Relaxed surfaces of Ta2GaC (P63/mmc)

Miller indices refer to the conventional cell with roughly a = 3.1 Å, c = 13.6 Å. A slab's termination, or an adsorbate's site, needn't be the most stable one. Unless it was free, the lattice is the bulk crystal's, which may come from another functional.

A (10-12) slab (10 C, 10 Ga and 20 Ta atoms), relaxed in r2SCAN:
40
Lattice="3.105 0 0 0 14.5985 0 0 0 27.4747" pbc="T T F"
Ta 0 4.291 7.609
Ga 0 1.674 8.195
C 1.553 5.309 8.588
C 0 12.523 8.608
Ta 1.553 13.985 8.562
Ga 0 8.753 9.157
Ta 1.553 11.161 9.181
Ta 0 6.067 9.861
Ta 1.553 3.447 9.958
Ga 1.553 0.86 10.817
Ta 0 13.078 10.9
C 0 4.336 11.212
C 1.553 11.59 11.268
Ga 1.553 7.803 11.534
Ta 0 10.138 11.664
Ta 0 2.527 12.459
Ta 1.553 5.141 12.49
Ga 0 14.464 13.328
Ta 1.553 12.132 13.369
C 1.553 3.337 13.737
C 0 10.636 13.737
Ga 0 6.807 14.147
Ta 1.553 9.14 14.106
Ta 1.553 1.532 14.985
Ta 0 4.146 15.016
Ta 0 11.134 15.81
Ga 1.553 13.469 15.941
C 1.553 9.682 16.207
C 0 2.338 16.263
Ta 0 8.194 16.574
Ga 1.553 5.813 16.657
Ta 1.553 3.226 17.517
Ta 0 0.607 17.614
Ta 1.553 10.111 18.293
Ga 0 12.518 18.318
C 1.553 1.364 18.887
Ta 1.553 7.287 18.913
C 0 8.749 18.867
Ga 0 5 19.28
Ta 0 2.382 19.865

A (10-13) slab (20 C, 20 Ga and 40 Ta atoms), relaxed in r2SCAN:
80
Lattice="3.105 0 0 0 31.5765 0 0 0 26.4575" pbc="T T F"
C 0 5.72 7.454
Ta 0 3.934 8.341
Ga 1.553 9.238 8.392
Ga 0 24.849 8.389
C 0 28.727 8.415
Ta 1.553 6.462 8.528
C 1.553 13.074 8.513
Ta 1.553 19.752 8.459
Ta 1.553 30.183 8.595
Ga 0 0.942 8.735
Ta 0 14.531 8.711
Ta 0 11.623 8.828
Ga 1.553 16.878 8.769
Ta 1.553 27.293 8.78
Ta 0 22.144 8.889
C 1.553 4.512 9.651
C 0 20.193 9.823
Ta 1.553 2.48 10.586
Ga 0 7.883 10.568
Ta 0 18.249 10.739
Ga 1.553 23.614 10.69
Ta 0 28.931 10.767
Ta 1.553 13.201 10.856
C 1.553 27.398 10.906
C 0 11.672 10.964
Ta 0 5.094 11.061
Ta 1.553 10.173 11.101
Ta 0 25.892 11.094
Ga 1.553 31.306 11.067
Ga 0 15.539 11.206
Ta 1.553 20.836 11.211
C 0 3.11 11.977
C 1.553 18.858 12.142
Ta 0 1.135 12.914
Ga 1.553 6.454 12.968
Ta 0 11.833 13.135
Ta 1.553 16.899 13.078
Ga 0 22.238 13.089
Ta 1.553 27.613 13.062
C 1.553 10.292 13.229
C 0 26.081 13.229
Ta 0 8.752 13.323
Ta 1.553 3.686 13.379
Ta 1.553 24.549 13.396
Ga 0 29.923 13.369
Ga 1.553 14.131 13.489
Ta 0 19.45 13.543
C 1.553 1.726 14.315
C 0 17.475 14.481
Ta 1.553 31.325 15.246
Ga 0 5.046 15.252
Ta 1.553 10.412 15.357
Ta 0 15.491 15.397
Ga 1.553 20.856 15.39
Ta 0 26.269 15.364
C 0 8.913 15.494
Ta 1.553 7.384 15.601
C 1.553 24.764 15.552
Ta 0 2.335 15.719
Ta 0 23.23 15.69
Ga 1.553 28.547 15.767
Ga 0 12.701 15.89
Ta 1.553 18.104 15.872
C 0 0.392 16.635
C 1.553 16.073 16.806
Ta 0 8.962 17.629
Ta 0 30.017 17.569
Ga 1.553 3.707 17.689
Ta 0 6.053 17.747
Ga 0 19.643 17.722
Ta 1.553 24.869 17.678
C 1.553 7.511 17.945
Ta 1.553 14.123 17.929
Ta 1.553 21.979 17.863
Ta 1.553 0.833 17.998
C 0 23.434 18.042
Ga 1.553 11.347 18.066
Ta 0 16.65 18.117
Ga 0 27.313 18.068
C 0 14.865 19.003

A (10-17) slab (28 C, 28 Ga and 56 Ta atoms), relaxed in r2SCAN:
112
Lattice="6.21 0 0 1.5525 23.2057 0 0 0 26.0051" pbc="T T F"
C 1.602 1.825 7.524
Ta 3.1 22.96 7.701
Ta 1.359 3.819 7.824
Ga 1.824 6.572 8.029
Ta 1.588 10.98 7.973
Ta 4.693 10.98 7.968
Ga 4.716 6.697 8.161
C 3.139 12.445 8.198
C 6.245 12.445 8.202
Ga 1.652 17.999 8.436
Ga 4.546 18.021 8.439
C 7.711 22.8 8.936
Ta 1.586 13.686 8.994
Ta 4.69 13.684 8.986
C 4.692 22.836 8.955
Ta 3.054 1.777 9.12
Ta 6.221 1.763 9.106
Ta 1.594 20.662 9.128
Ta 4.6 20.692 9.12
Ta 3.133 8.665 9.306
Ta 6.265 8.662 9.318
Ga 3.177 4.558 9.599
Ga 5.912 4.493 9.699
Ga 3.131 15.921 9.703
Ga 6.225 15.929 9.656
C 1.583 10.091 9.863
C 4.7 10.083 9.853
Ta 3.138 11.551 10.378
Ta 6.237 11.553 10.378
Ta 6.204 22.837 10.456
C 6.203 20.641 10.568
C 3.099 20.66 10.616
Ta 3.089 22.861 10.631
Ta 6.205 18.471 10.747
Ta 3.104 18.493 10.813
Ta 1.549 6.431 10.953
Ta 4.651 6.474 10.979
Ga 4.652 2.315 11.333
Ga 1.538 2.351 11.335
C 3.092 7.909 11.356
C 6.232 7.907 11.365
Ga 4.674 13.549 11.64
Ga 1.573 13.544 11.654
Ta 4.672 9.348 11.856
Ta 1.568 9.365 11.865
Ta 1.527 20.666 12.114
Ta 4.669 20.678 12.111
Ta 1.552 16.277 12.201
Ta 4.665 16.267 12.223
C 1.538 18.476 12.272
C 4.666 18.478 12.271
Ta 3.1 4.296 12.535
Ta 6.206 4.3 12.551
Ga 6.153 0.172 12.848
Ga 3.137 0.175 12.851
C 1.553 5.756 13.003
C 4.658 5.756 13.003
Ga 3.162 11.34 13.157
Ga 6.178 11.338 13.154
Ta 3.109 7.213 13.454
Ta 6.215 7.216 13.47
C 3.119 16.242 13.733
C 6.202 16.24 13.735
Ta 3.105 18.441 13.804
Ta 6.203 18.451 13.782
Ta 6.198 14.04 13.894
Ta 3.131 14.052 13.891
Ta 1.537 2.148 14.14
Ta 4.643 2.164 14.149
Ga 3.084 21.174 14.351
Ga 6.194 21.169 14.365
C 3.083 3.605 14.64
C 6.223 3.603 14.649
Ga 1.567 9.162 14.67
Ga 4.663 9.197 14.672
Ta 4.664 5.038 15.026
Ta 1.556 5.081 15.052
Ta 1.553 16.225 15.192
Ta 4.662 16.247 15.258
Ta 1.569 11.858 15.374
C 1.559 14.058 15.389
C 4.665 14.077 15.437
Ta 4.664 11.881 15.55
Ta 4.631 23.165 15.627
Ta 7.73 23.167 15.628
C 1.522 1.421 16.143
C 4.616 1.429 16.152
Ga 3.403 7.019 16.306
Ga 1.527 18.797 16.302
Ga 4.643 18.789 16.349
Ga 6.138 6.954 16.406
Ta 6.182 2.847 16.699
Ta 3.05 2.85 16.687
Ta 3.094 9.749 16.899
Ta 6.261 9.735 16.885
Ta 6.268 14.027 16.886
Ta 3.063 14.056 16.877
Ta 3.072 21.032 17.011
Ta 6.178 21.034 17.019
C 3.157 11.918 17.069
C 6.176 11.882 17.05
Ga 3.006 16.72 17.57
Ga 6.321 16.697 17.566
Ga 4.599 4.815 17.845
C 1.519 22.273 17.807
C 4.623 22.273 17.803
Ta 1.517 0.533 18.032
Ta 4.622 0.532 18.037
Ga 1.281 4.94 17.976
Ta 1.746 7.693 18.181
Ta 1.558 11.758 18.304
C 1.503 9.687 18.481

A (0001) slab (4 C, 4 Ga and 8 Ta atoms), relaxed in r2SCAN:
16
Lattice="3.105 0 0 0 5.378 0 0 0 28.4717" pbc="T T F"
Ga 1.553 1.443 7.438
Ta 0 1.733 9.615
Ta 1.553 4.374 9.642
C 0 5.29 10.815
C 1.553 2.622 10.863
Ta 1.553 0.815 12.068
Ta 0 3.512 12.096
Ga 0 1.711 14.234
Ga 1.553 4.4 14.237
Ta 1.553 0.823 16.376
Ta 0 3.504 16.404
C 0 5.311 17.609
C 1.553 2.601 17.657
Ta 0 1.685 18.829
Ta 1.553 4.422 18.857
Ga 0 4.132 21.034

A (10-13) slab (10 C, 10 Ga and 20 Ta atoms), relaxed in r2SCAN with the first 16 atoms held:
40
Lattice="3.105 0 0 1.5525 15.7883 0 0 0 25.5466" pbc="T T F"
C 3.105 3.085 11.162
Ta 3.105 1.109 12.073
Ga 1.553 6.46 12.125
Ta 3.105 11.81 12.177
C 1.553 10.292 12.318
Ta 3.105 8.774 12.458
Ga 1.553 14.125 12.51
Ta 1.553 3.687 12.563
C 1.553 1.711 13.474
Ga 3.105 5.086 14.437
Ta 3.105 15.524 14.385
Ta 1.553 10.436 14.489
C 3.105 8.918 14.629
Ta 1.553 7.401 14.77
Ga 3.105 12.751 14.822
Ta 3.105 2.313 14.874
Ta 3.105 3.988 7.492
Ga 1.553 9.119 7.466
C 1.553 13.024 7.542
Ta 3.105 14.483 7.725
Ga 3.105 1.061 7.813
Ta 1.553 6.393 7.932
Ta 3.105 11.579 7.882
C 1.553 4.431 8.85
Ga 3.105 7.859 9.743
Ta 1.553 2.477 9.754
Ta 1.553 13.178 9.891
C 3.105 11.648 10.013
Ta 3.105 5.07 10.239
Ta 1.553 10.14 10.171
Ga 3.105 15.535 10.205
C 3.105 0.295 15.803
Ga 1.553 3.815 16.75
Ta 3.105 9.021 16.767
Ta 3.105 6.129 16.936
Ta 1.553 14.124 16.915
Ta 1.553 0.858 17.119
C 1.553 7.582 17.116
Ga 1.553 11.388 17.169
C 3.105 14.858 17.993

A (10-14) slab (10 C, 10 Ga and 20 Ta atoms), relaxed in r2SCAN with the first 14 atoms held:
40
Lattice="3.105 0 0 0 17.3172 0 0 0 24.8615" pbc="T T F"
Ga 0 3.523 11.026
Ta 0 0.717 11.089
Ta 1.553 5.773 11.665
C 0 7.296 11.728
C 0 15.955 11.728
Ta 1.553 8.819 11.792
Ga 0 11.069 12.431
Ta 0 13.875 12.367
Ga 1.553 1.853 13.133
Ta 1.553 16.364 13.197
Ta 0 4.103 13.772
C 1.553 5.626 13.836
C 1.553 14.284 13.836
Ta 0 7.149 13.899
C 0 10.627 7.352
C 0 1.853 7.612
Ta 1.553 9.17 7.58
Ta 1.553 12.05 7.746
Ga 0 14.317 8.198
Ta 0 17.279 8.232
Ta 1.553 2.431 8.783
Ga 1.553 5.181 8.843
C 1.553 0.341 9.613
Ta 0 7.427 9.558
C 1.553 8.936 9.661
Ta 0 10.476 9.707
Ga 1.553 12.764 10.346
Ta 1.553 15.53 10.267
Ta 1.553 12.166 14.464
Ga 1.553 9.351 14.594
Ta 0 14.656 15.268
Ga 0 0.113 15.536
Ta 1.553 2.505 15.724
C 0 12.583 15.928
Ta 1.553 5.394 15.973
C 0 3.92 16.115
Ta 0 10.52 16.588
Ga 0 7.767 16.727
Ta 1.553 12.875 17.325
Ga 1.553 15.591 17.482

A (10-18) slab (16 C, 16 Ga and 32 Ta atoms), relaxed in r2SCAN:
64
Lattice="3.105 0 0 0 25.4355 0 0 0 26.0728" pbc="T T F"
Ga 1.553 1.584 7.583
Ta 1.553 5.94 7.618
C 0 7.391 7.927
Ta 0 17.896 8.012
C 0 19.966 8.094
Ta 0 21.992 8.169
Ga 1.553 12.922 8.525
Ta 0 3.541 8.82
Ta 1.553 8.585 8.788
Ga 0 24.767 8.795
C 1.553 4.93 9.448
Ta 1.553 15.57 9.354
C 1.553 17.737 9.447
Ga 0 10.774 9.621
Ta 1.553 19.903 9.566
Ta 0 6.368 10.046
Ta 1.553 1.239 10.354
Ga 1.553 22.555 10.375
C 0 2.666 10.822
Ta 0 13.263 10.894
C 0 15.424 10.851
Ta 0 17.612 10.973
Ta 1.553 4.086 11.404
Ga 1.553 8.291 11.428
Ta 0 24.446 11.741
Ga 0 20.266 11.882
Ta 1.553 10.971 12.165
C 1.553 0.416 12.343
C 1.553 13.16 12.383
Ta 1.553 15.345 12.381
Ga 0 5.996 12.791
Ta 0 1.838 12.878
Ta 1.553 22.161 13.194
Ga 1.553 18.003 13.282
Ta 0 8.654 13.692
C 0 10.839 13.69
C 0 23.582 13.73
Ta 0 13.028 13.908
Ga 1.553 3.733 14.19
Ta 1.553 24.989 14.332
Ga 0 15.708 14.645
Ta 0 19.913 14.668
Ta 1.553 6.387 15.099
C 1.553 8.574 15.222
Ta 1.553 10.736 15.179
C 1.553 21.333 15.251
Ga 0 1.444 15.698
Ta 0 22.759 15.719
Ta 1.553 17.631 16.027
Ta 0 4.096 16.507
Ga 1.553 13.225 16.452
C 0 6.261 16.626
C 0 19.068 16.624
Ta 0 8.428 16.719
Ta 0 15.414 17.284
Ta 1.553 20.458 17.252
Ga 1.553 24.668 17.278
Ga 0 11.076 17.548
Ta 1.553 2.007 17.904
C 1.553 4.033 17.979
Ta 1.553 6.103 18.061
C 1.553 16.608 18.145
Ta 0 18.059 18.454
Ga 0 22.415 18.49

A (10-14) slab (10 C, 10 Ga and 20 Ta atoms), relaxed in r2SCAN with the first 16 atoms held:
40
Lattice="3.105 0 0 0 17.3172 0 0 0 25.5005" pbc="T T F"
Ta 0 4.058 11.026
Ga 0 6.864 10.962
Ta 1.553 9.113 11.601
C 0 1.978 11.665
C 0 10.636 11.665
Ta 1.553 12.159 11.728
Ta 0 17.215 12.304
Ga 0 14.409 12.367
Ta 1.553 2.387 13.133
Ga 1.553 5.194 13.07
Ta 0 7.443 13.709
C 1.553 0.308 13.772
C 1.553 8.966 13.772
Ta 0 10.489 13.836
Ta 1.553 15.545 14.411
Ga 1.553 12.739 14.475
C 0 5.165 7.525
Ga 0 0.473 8.134
Ta 0 3.265 8.17
Ta 1.553 5.758 8.689
Ga 1.553 8.53 8.816
C 1.553 12.333 9.386
C 1.553 3.687 9.55
Ta 0 10.855 9.53
Ta 0 13.75 9.771
Ga 1.553 16.11 9.981
Ta 1.553 1.569 10.257
Ta 0 0.718 15.246
Ga 0 3.475 15.154
Ta 1.553 5.764 15.789
C 0 7.311 15.843
C 0 15.971 15.878
Ta 1.553 8.821 15.951
Ta 0 13.894 16.508
Ga 0 11.155 16.657
Ta 1.553 16.214 17.277
Ga 1.553 1.825 17.364
Ta 0 4.139 17.742
Ta 0 7.031 17.917
C 1.553 5.565 18.133

A (11-28) slab (18 C, 18 Ga and 36 Ta atoms), relaxed in r2SCAN:
72
Lattice="5.378 0 0 0 18.397 0 0 0 24.6882" pbc="T T F"
C 0.162 7.119 7.669
Ta 4.471 8.878 7.7
C 5.216 16.317 7.669
Ta 0.907 18.077 7.7
Ga 1.923 2.257 7.792
Ga 3.455 11.455 7.792
Ta 0.914 5.223 8.142
Ta 4.464 14.421 8.142
Ga 4.463 1.515 8.692
Ta 1.823 7.984 8.682
Ga 0.915 10.714 8.692
Ta 3.555 17.182 8.682
C 2.66 6.015 8.813
C 2.718 15.213 8.813
Ta 3.499 4.082 9.244
Ta 1.879 13.281 9.244
Ta 4.425 6.933 9.639
Ta 0.953 16.132 9.639
C 5.352 4.967 10.012
C 0.026 14.165 10.012
Ga 1.785 0.411 10.106
Ga 3.593 9.61 10.106
Ta 0.842 3.014 10.376
Ta 4.536 12.212 10.376
Ta 1.733 5.92 10.895
Ta 3.645 15.119 10.895
C 2.655 3.935 11.176
Ga 0.852 8.569 11.192
C 2.723 13.134 11.176
Ga 4.526 17.768 11.192
Ta 3.586 1.977 11.532
Ta 1.792 11.175 11.532
Ta 4.471 4.871 11.971
Ta 0.907 14.07 11.971
C 0 2.91 12.344
Ga 3.607 7.509 12.344
C 0 12.108 12.344
Ga 1.771 16.708 12.344
Ta 0.907 0.948 12.718
Ta 4.471 10.147 12.718
Ta 1.792 3.843 13.156
Ta 3.586 13.041 13.156
C 2.723 1.885 13.513
Ga 0.852 6.449 13.496
C 2.655 11.083 13.513
Ga 4.526 15.648 13.496
Ta 1.733 9.098 13.793
Ta 3.645 18.296 13.793
Ta 4.536 2.806 14.312
Ta 0.842 12.004 14.312
Ga 3.593 5.408 14.582
Ga 1.785 14.607 14.582
C 0.026 0.853 14.676
C 5.352 10.051 14.676
Ta 4.425 8.085 15.049
Ta 0.953 17.283 15.049
Ta 1.879 1.738 15.444
Ta 3.499 10.936 15.444
C 2.66 9.003 15.875
C 2.718 18.202 15.875
Ga 0.915 4.305 15.996
Ta 1.823 7.034 16.007
Ga 4.463 13.503 15.996
Ta 3.555 16.233 16.007
Ta 4.464 0.597 16.546
Ta 0.914 9.796 16.546
Ga 3.455 3.563 16.896
Ga 1.923 12.761 16.896
Ta 4.471 6.14 16.988
C 0.162 7.899 17.019
Ta 0.907 15.338 16.988
C 5.216 17.098 17.019

A (10-15) slab (24 C, 24 Ga and 48 Ta atoms), relaxed in r2SCAN:
96
Lattice="3.105 0 0 0 38.208 0 0 0 26.3619" pbc="T T F"
C 0 4.629 7.423
Ga 1.553 19.246 7.49
Ga 0 38.131 7.586
Ta 0 2.677 7.902
Ta 1.553 21.921 7.954
Ta 1.553 12.053 8.346
C 0 13.534 8.304
Ta 0 31.14 8.313
C 1.553 32.621 8.271
Ta 1.553 5.104 8.643
Ta 0 33.981 8.837
Ta 1.553 14.896 8.867
Ta 0 24.176 8.943
Ga 1.553 7.861 9.125
Ga 0 26.921 9.095
Ga 0 17.241 9.211
Ga 1.553 36.306 9.226
C 1.553 2.982 9.316
C 0 22.068 9.379
Ta 1.553 0.808 9.825
Ta 0 19.94 9.801
Ta 0 10.039 10.072
Ta 1.553 29.136 10.059
C 0 30.62 10.346
C 1.553 11.526 10.381
Ta 0 13.049 10.608
Ta 1.553 32.145 10.578
Ta 0 3.224 10.818
Ta 1.553 22.318 10.885
Ga 0 6.037 10.964
Ga 1.553 25.123 11.054
C 0 1.065 11.278
C 1.553 20.145 11.272
Ga 1.553 15.247 11.493
Ga 0 34.347 11.479
Ta 1.553 17.992 11.643
Ta 0 37.105 11.659
Ta 1.553 8.127 12.016
Ta 0 27.226 12.009
C 0 9.627 12.199
C 1.553 28.734 12.198
Ta 1.553 11.142 12.488
Ta 0 30.246 12.453
Ta 1.553 1.276 12.758
Ta 0 20.366 12.764
Ga 1.553 4.081 12.988
Ga 0 23.178 13.038
C 0 18.236 13.173
C 1.553 37.362 13.188
Ga 1.553 32.42 13.324
Ga 0 13.309 13.374
Ta 0 16.115 13.603
Ta 1.553 35.232 13.598
Ta 0 6.248 13.874
Ta 1.553 25.352 13.909
C 1.553 7.763 14.163
C 0 26.865 14.164
Ta 0 9.263 14.346
Ta 1.553 28.373 14.353
Ta 1.553 18.493 14.703
Ta 0 37.606 14.718
Ga 0 2.144 14.868
Ga 1.553 21.252 14.883
C 1.553 16.325 15.084
C 0 35.454 15.09
Ga 0 30.475 15.308
Ga 1.553 11.354 15.398
Ta 1.553 14.167 15.543
Ta 0 33.281 15.476
Ta 1.553 4.341 15.754
Ta 0 23.454 15.784
C 0 5.864 15.981
C 1.553 24.979 16.016
Ta 1.553 7.352 16.289
Ta 0 26.463 16.303
Ta 0 16.582 16.536
Ta 1.553 35.659 16.561
C 0 14.408 17.046
C 1.553 33.531 16.982
Ga 0 19.293 17.135
Ga 1.553 0.149 17.151
Ga 0 9.53 17.237
Ga 1.553 28.678 17.267
Ta 1.553 31.422 17.419
Ta 0 2.495 17.494
Ta 1.553 21.617 17.525
Ta 0 12.287 17.719
Ta 0 5.338 18.016
Ta 1.553 24.458 18.049
C 1.553 3.857 18.058
C 0 22.977 18.091
Ta 0 33.678 18.407
Ta 1.553 14.714 18.46
Ga 1.553 17.468 18.775
C 1.553 12.761 18.939
Ga 0 36.353 18.872
